Relaxed surfaces of Ag2HgSiTe4 (I-42m)

Miller indices refer to the conventional cell with roughly a = 6.4 Å, c = 12.7 Å. A slab's termination, or an adsorbate's site, needn't be the most stable one. Unless it was free, the lattice is the bulk crystal's, which may come from another functional.

A (001) slab with C added as an adsorbate (4 Ag, 1 C, 2 Hg, 2 Si and 8 Te atoms), relaxed in RPBE with the first 11 atoms held:
17
Lattice="6.4971 0 0 0 6.4971 0 0 0 27.2878" pbc="T T F"
Ag 0 3.249 7.18
Te 2.062 1.626 7.573
Te 4.435 4.871 7.573
Hg 0 0 9.056
Si 3.249 3.249 9.214
Te 4.782 1.844 10.741
Te 1.715 4.653 10.741
Ag 3.249 0 12.209
Ag 0 3.249 12.579
Te 1.533 1.405 14.047
Te 4.964 5.093 14.047
Si 0.15 6.362 15.556
Hg 4.315 3.138 16.054
C 1.405 5.393 16.443
Te 1.498 3.418 16.692
Ag 3.174 6.365 17.019
Te 5.494 1.023 17.571

A (001) slab (4 Ag, 2 Hg, 2 Si and 8 Te atoms), relaxed in RPBE with the first 11 atoms held:
16
Lattice="6.4971 0 0 0 6.4971 0 0 0 27.2878" pbc="T T F"
Ag 0 3.249 7.18
Te 2.062 1.626 7.573
Te 4.435 4.871 7.573
Hg 0 0 9.056
Si 3.249 3.249 9.214
Te 4.782 1.844 10.741
Te 1.715 4.653 10.741
Ag 3.249 0 12.209
Ag 0 3.249 12.579
Te 1.533 1.405 14.047
Te 4.964 5.093 14.047
Si 6.489 0.008 15.571
Hg 3.233 3.258 15.726
Te 5.301 1.63 17.21
Te 1.18 4.886 17.215
Ag 3.243 0.006 17.619

A (001) slab with O added as an adsorbate (4 Ag, 2 Hg, 1 O, 2 Si and 8 Te atoms), relaxed in r2SCAN+rVV10 with the first 11 atoms held:
17
Lattice="6.2775 0 0 0 6.2775 0 0 0 26.9802" pbc="T T F"
Ag 0 3.139 7.275
Te 2.014 1.507 7.521
Te 4.264 4.77 7.521
Hg 0 0 9.006
Si 3.139 3.139 9.125
Te 4.682 1.809 10.642
Te 1.596 4.469 10.642
Ag 3.139 0 11.946
Ag 0 3.139 12.534
Te 1.543 1.33 13.838
Te 4.735 4.948 13.838
Si 6.23 0.081 15.335
Hg 2.904 3.377 15.486
O 5.618 1.415 16.032
Te 0.762 4.647 16.999
Ag 2.746 0.013 17.36
Te 4.427 1.966 17.526

A (001) slab (6 Ag, 3 Hg, 3 Si and 12 Te atoms), relaxed in r2SCAN+rVV10:
24
Lattice="6.2775 0 0 0 6.2775 0 0 0 33.2703" pbc="T T F"
Ag 0 3.139 8.542
Te 2.011 1.51 8.758
Te 4.267 4.767 8.758
Hg 0 0 10.239
Si 3.139 3.139 10.367
Te 4.635 1.759 11.882
Te 1.642 4.519 11.882
Ag 3.139 0 13.359
Ag 0 3.139 13.62
Te 1.464 1.386 15.097
Te 4.814 4.891 15.097
Si 0 0 16.635
Hg 3.139 3.139 16.635
Te 4.814 1.386 18.173
Te 1.464 4.891 18.173
Ag 0 3.139 19.651
Ag 3.139 0 19.911
Te 1.642 1.759 21.389
Te 4.635 4.519 21.389
Si 3.139 3.139 22.904
Hg 0 0 23.032
Te 4.267 1.51 24.513
Te 2.011 4.767 24.513
Ag 0 3.139 24.728

A (001) slab (6 Ag, 3 Hg, 3 Si and 12 Te atoms), relaxed in r2SCAN+rVV10 with the first 12 atoms held:
24
Lattice="6.2775 0 0 0 6.2775 0 0 0 31.6602" pbc="T T F"
Te 4.852 1.426 11.88
Te 1.426 4.852 11.88
Ag 3.139 0 13.49
Ag 0 3.139 13.49
Te 1.713 1.713 15.1
Te 4.564 4.564 15.1
Hg 0 0 16.635
Si 3.139 3.139 16.635
Te 4.564 1.713 18.17
Te 1.713 4.564 18.17
Ag 3.139 0 19.78
Ag 0 3.139 19.78
Ag 3.139 0 7.416
Ag 0 3.139 7.416
Te 1.487 1.487 8.753
Te 4.79 4.79 8.753
Si 0 0 10.312
Hg 3.139 3.139 10.488
Te 1.454 1.454 21.362
Te 4.824 4.824 21.362
Si 0 0 22.874
Hg 3.139 3.139 23.14
Te 4.902 1.375 24.456
Te 1.375 4.902 24.456

A (101) slab (12 Ag, 6 Hg, 6 Si and 24 Te atoms), relaxed in r2SCAN+rVV10 with the first 26 atoms held:
48
Lattice="7.6986 0 0 -2.5799 11.4642 0 0 0 31.2511" pbc="T T F"
Ag 3.849 5.156 11.413
Ag -1.29 10.888 11.413
Te 1.254 4.439 11.97
Te 3.813 10.171 11.97
Hg 5.139 1.143 12.817
Hg 0 6.875 12.817
Te 2.488 0.45 13.664
Te 5.048 6.182 13.664
Ag 1.29 2.861 14.221
Ag 3.849 8.594 14.221
Te 6.393 2.459 15.035
Te 1.254 8.191 15.035
Si 5.139 4.58 15.626
Si 0 10.312 15.626
Te 2.723 4.098 16.216
Te 5.282 9.83 16.216
Ag 6.429 0.567 17.03
Ag 1.29 6.299 17.03
Te 6.393 5.582 17.587
Te 1.254 11.314 17.587
Hg 2.58 2.285 18.434
Hg 5.139 8.018 18.434
Te -0.071 1.593 19.281
Te 2.488 7.325 19.281
Ag 6.429 4.004 19.838
Ag 1.29 9.736 19.838
Te -0.05 4.807 7.861
Te 2.419 10.245 7.863
Hg 7.233 0.067 8.531
Ag 4.344 1.121 9.008
Ag -1.343 6.774 9.202
Te 3.657 6.851 9.239
Te 1.56 1.48 9.484
Si 0.062 3.566 9.921
Si 2.59 8.912 10.092
Te 0.104 8.643 10.59
Te 5.366 2.951 10.65
Te 3.813 3.616 20.606
Te -1.365 9.341 20.622
Si 2.379 5.645 21.185
Si -0.005 0.04 21.298
Te 2.559 11.348 21.757
Te 0.134 5.022 22.024
Ag 6.02 7.031 22.009
Ag 2.89 1.763 22.26
Hg 2.969 8.904 22.692
Te 3.648 6.415 23.288
Te 0.875 0.643 23.502

A (102) slab (10 Ag, 5 Hg, 5 Si and 20 Te atoms), relaxed in r2SCAN+rVV10:
40
Lattice="6.2775 0 0 0 17.7733 0 0 0 23.5431" pbc="T T F"
Te 4.693 8.951 6.641
Te 4.474 17.612 7
Te 4.759 13.615 7.323
Te 4.92 4.466 7.436
Hg 3.415 6.928 7.909
Ag 3.79 11.12 7.938
Ag 3.602 2.179 8.085
Si 3.564 15.62 8.068
Ag 5.768 9.02 9.129
Ag 5.839 0.125 9.379
Te 1.283 2.324 9.507
Te 1.57 15.753 9.499
Si 6.213 4.483 9.561
Te 1.179 6.703 9.616
Te 1.67 10.901 9.655
Hg 0.093 13.2 9.722
Te 4.715 4.573 11.642
Te 4.531 9.054 11.642
Ag 2.998 6.77 11.662
Hg 3.034 2.235 11.772
Si 3.054 11.122 11.772
Te 4.531 13.189 11.901
Ag 2.998 15.473 11.881
Te 4.715 17.67 11.902
Hg 0.093 9.043 13.822
Te 1.67 11.342 13.888
Te 1.179 15.541 13.927
Te 1.283 2.146 14.036
Te 1.57 6.49 14.044
Si 6.213 17.76 13.982
Ag 5.839 4.345 14.164
Ag 5.768 13.223 14.414
Ag 3.602 2.291 15.458
Si 3.564 6.623 15.475
Ag 3.79 11.123 15.605
Hg 3.415 15.315 15.635
Te 4.92 0.005 16.107
Te 4.759 8.628 16.221
Te 4.474 4.632 16.543
Te 4.693 13.292 16.903

A (103) slab (6 Ag, 3 Hg, 3 Si and 12 Te atoms), relaxed in r2SCAN+rVV10 with the first 10 atoms held:
24
Lattice="6.2775 0 0 -3.1388 11.3239 0 0 0 24.4736" pbc="T T F"
Ag 3.139 10.461 10.3
Te 1.426 1.456 10.687
Si 0 3.494 11.171
Te 1.426 5.532 11.656
Ag 0 7.851 12.043
Te 1.713 9.931 12.59
Hg 3.139 0.884 12.915
Te 4.852 3.161 13.24
Ag 3.139 5.241 13.787
Te -1.713 7.56 14.174
Te 1.557 6.713 7.268
Te 1.557 10.731 7.969
Si 0.545 8.571 8.438
Te 5.164 3.835 8.933
Ag 3.715 1.563 9.255
Hg 3.118 5.661 9.378
Te -1.492 8.295 9.765
Si 3.226 9.685 14.642
Ag 0.695 3.434 14.839
Te 1.281 0.58 15.088
Hg 0.535 6.962 15.736
Ag 0.154 10.726 16.233
Te 2.129 4.899 16.447
Te 2.156 9.205 16.862
